Relaxed surfaces of LaSiBO5 (P31)

Miller indices refer to the conventional cell with roughly a = 6.8 Å, c = 6.8 Å. A slab's termination, or an adsorbate's site, needn't be the most stable one. Unless it was free, the lattice is the bulk crystal's, which may come from another functional.

A (11-20) slab (9 B, 9 La, 45 O and 9 Si atoms), relaxed in r2SCAN with the first 24 atoms held:
72
Lattice="6.7382 0 0 0 11.9332 0 0 0 25.5401" pbc="T T F"
O 6.636 2.71 11.265
O 2.214 9.117 11.288
O 4.236 10.78 12.122
O 4.555 1.139 12.211
O 0.063 6.811 12.201
O 1.99 5.053 12.257
La 2.177 2.442 12.427
Si 5.535 2.467 12.405
Si 3.289 9.454 12.425
La 6.669 9.486 12.436
O 4.46 3.62 12.681
O 4.39 8.346 12.785
B 4.564 11.86 13.104
La 4.423 5.972 13.221
Si 1.043 5.979 13.253
O 1.379 0.306 13.658
O 6.482 2.067 13.704
O 2.309 9.95 13.672
O 5.871 11.62 13.67
O 2.144 6.844 14.034
B 0.072 0.676 14.149
O 6.706 5.162 14.114
O 3.625 0.007 14.2
B 2.318 11.33 14.275
O 1.967 3.387 7.87
O 0.099 8.44 7.864
O 4.306 4.774 8.715
Si 3.198 3.556 8.873
O 4.482 7.162 8.88
Si 5.609 8.385 8.885
O 6.732 0.927 8.996
La 6.647 3.3 8.959
La 2.164 8.631 8.96
O 4.62 9.666 8.999
O 2.07 10.986 9.015
O 4.204 2.291 9.071
B 4.62 5.89 9.619
La 4.408 0.004 9.718
Si 1.042 0.01 9.86
O 5.995 5.679 10.106
O 1.501 6.375 10.241
O 2.343 3.994 10.266
O 6.476 8.071 10.308
B 0.136 6.676 10.625
O 2.115 0.903 10.743
B 2.39 5.373 10.811
O 3.739 5.888 10.835
O 0.004 11.082 10.808
O 2.171 3.059 14.947
O 6.682 8.823 14.944
O 0.099 0.911 15.647
O 4.122 4.827 15.55
O 4.672 7.111 15.566
La 6.649 3.446 15.728
La 2.205 8.484 15.702
O 1.96 10.972 15.7
Si 3.272 3.473 16.021
Si 5.568 8.44 16.015
O 4.468 2.466 16.4
B 4.393 5.965 16.421
O 4.403 9.486 16.381
La 4.427 0.005 16.604
Si 1.043 0.017 16.741
O 5.57 5.602 17.243
O 3.194 6.326 17.224
O 6.536 7.801 17.25
O 2.294 4.102 17.252
O 2.25 0.787 17.449
B 2.201 5.444 17.532
B 6.591 6.459 17.537
O 6.581 11.238 17.516
O 1.016 5.924 18.034

A (10-10) slab (6 B, 6 La, 30 O and 6 Si atoms), relaxed in r2SCAN with the first 18 atoms held:
48
Lattice="6.7382 0 0 0 6.8896 0 0 0 28.8145" pbc="T T F"
B 2.318 3.139 12.084
O 2.309 1.642 12.251
O 4.39 6.699 12.285
O 0.063 5.077 12.547
O 1.99 3.583 13.475
O 6.636 1.058 13.787
La 4.423 4.861 13.85
Si 1.043 4.883 13.874
O 2.144 6.023 14.117
O 4.46 2.555 14.558
La 2.177 1.407 14.927
Si 5.535 1.417 14.895
O 6.706 4.606 15.028
O 4.555 0.17 15.391
O 6.482 1.721 16.221
O 4.236 5.03 16.46
O 2.214 3.174 16.57
B 4.564 6.457 16.771
O 0.243 4.443 8.048
O 4.49 5.788 8.363
Si 5.64 4.788 8.867
La 2.391 4.899 9.044
O 4.589 3.606 9.454
O 6.393 5.249 10.321
O 2.213 6.685 10.546
O 4.341 1.563 10.552
B 4.611 2.994 10.772
O 1.415 3.676 11.069
B 0.073 4.225 11.303
Si 3.311 0.623 11.394
O 5.934 3.081 11.392
La 6.587 0.605 11.474
O 3.65 3.609 11.727
O 1.386 0.223 17.028
B 0.089 0.781 17.315
La 6.714 4.055 17.318
Si 3.25 4.081 17.406
O 5.883 6.539 17.394
O 3.624 0.143 17.727
O 2.176 5.098 18.107
B 2.247 6.577 18.072
O 4.357 3.34 18.325
O 0.113 1.735 18.447
O 1.909 0.13 19.413
La 4.157 1.495 19.765
Si 0.887 1.369 19.91
O 2.039 2.409 20.339
O 6.296 1.104 20.777
